Relaxed structures: R-3m RbTbSe2(10-11) on Fd-3m Si(100)

4 cells of RbTbSe2(10-11) on 9 of Si(100), with [1-210] along [01-3]; the film is strained by +3.0% and −4.4% in the plane and +0.7% along its normal. The learned potential PET-MAD placed the film on the substrate, for up to three pairs of terminations. DFT then relaxed up to 6 Å on each side of the interface, with the rest of the substrate held and the rest of the film rigid, and the same atoms of each slab alone.

The strained slab of R-3m RbTbSe2(10-11) alone (20 Rb, 40 Se and 20 Tb atoms), relaxed in r2SCAN+rVV10:
80
Lattice="3.8403 7.6806 0 -15.3612 3.8403 0 0 0 32" pbc="T T F"
Rb -5.314 5.606 6.733
Rb -11.076 11.378 6.74
Se -4.143 2.644 7.73
Se -11.884 4.532 7.747
Se -2.282 6.446 7.743
Se -9.901 8.41 7.727
Tb -1.964 3.941 8.944
Tb -9.718 5.873 8.918
Tb -0.119 7.788 8.918
Tb -7.724 9.707 8.943
Se -1.319 1.125 9.654
Se -9.024 3.13 9.708
Se 0.575 5.046 9.709
Se -7.08 6.889 9.654
Rb -5.934 3.74 10.448
Rb -13.609 5.759 10.411
Rb -4.007 7.684 10.4
Rb -11.695 9.496 10.441
Se -2.863 4.42 11.499
Se -10.538 6.362 11.498
Se -0.938 8.28 11.498
Se -8.623 10.182 11.499
Tb -2.246 1.696 12.381
Tb -9.941 3.627 12.381
Tb -0.34 5.547 12.381
Tb -8.006 7.457 12.38
Se 0.178 2.867 13.345
Se -7.503 4.787 13.345
Se 2.098 6.707 13.345
Se -5.583 8.627 13.345
Rb -6.344 1.619 14.186
Rb -14.024 3.539 14.186
Rb -4.424 5.459 14.186
Rb -12.104 7.38 14.186
Se -3.262 2.288 15.025
Se -10.942 4.208 15.025
Se -1.341 6.128 15.025
Se -9.022 8.049 15.025
Tb -0.829 3.402 16.001
Tb -8.51 5.322 16.001
Tb 1.091 7.242 16.001
Tb -6.59 9.162 16.001
Se -0.315 0.68 16.978
Se -7.996 2.6 16.978
Se 1.605 4.52 16.978
Se -6.075 6.44 16.978
Rb -4.917 3.272 17.819
Rb -12.597 5.192 17.819
Rb -2.996 7.112 17.819
Rb -10.677 9.033 17.819
Se -1.834 3.941 18.658
Se -9.515 5.861 18.658
Se 0.086 7.782 18.658
Se -7.595 9.702 18.658
Tb -1.335 1.275 19.629
Tb -8.999 3.181 19.622
Tb 0.602 5.101 19.622
Tb -7.096 7.035 19.629
Se -6.483 4.311 20.498
Se -14.169 6.213 20.506
Se -4.569 8.133 20.506
Se -12.244 10.071 20.498
Rb -3.402 5 21.569
Rb -11.089 6.817 21.602
Rb -1.488 8.737 21.602
Rb -9.162 10.761 21.569
Se -2.25 1.835 22.341
Se -9.906 3.678 22.288
Se -0.306 5.598 22.288
Se -8.01 7.595 22.341
Tb 0.385 2.857 23.098
Tb -7.373 4.782 23.061
Tb 2.228 6.702 23.061
Tb -5.375 8.617 23.098
Se -7.065 2.281 24.266
Se -14.814 4.16 24.28
Se -5.213 6.08 24.28
Se -12.825 8.042 24.266
Rb -4.026 3.129 25.27
Rb -9.786 8.889 25.27
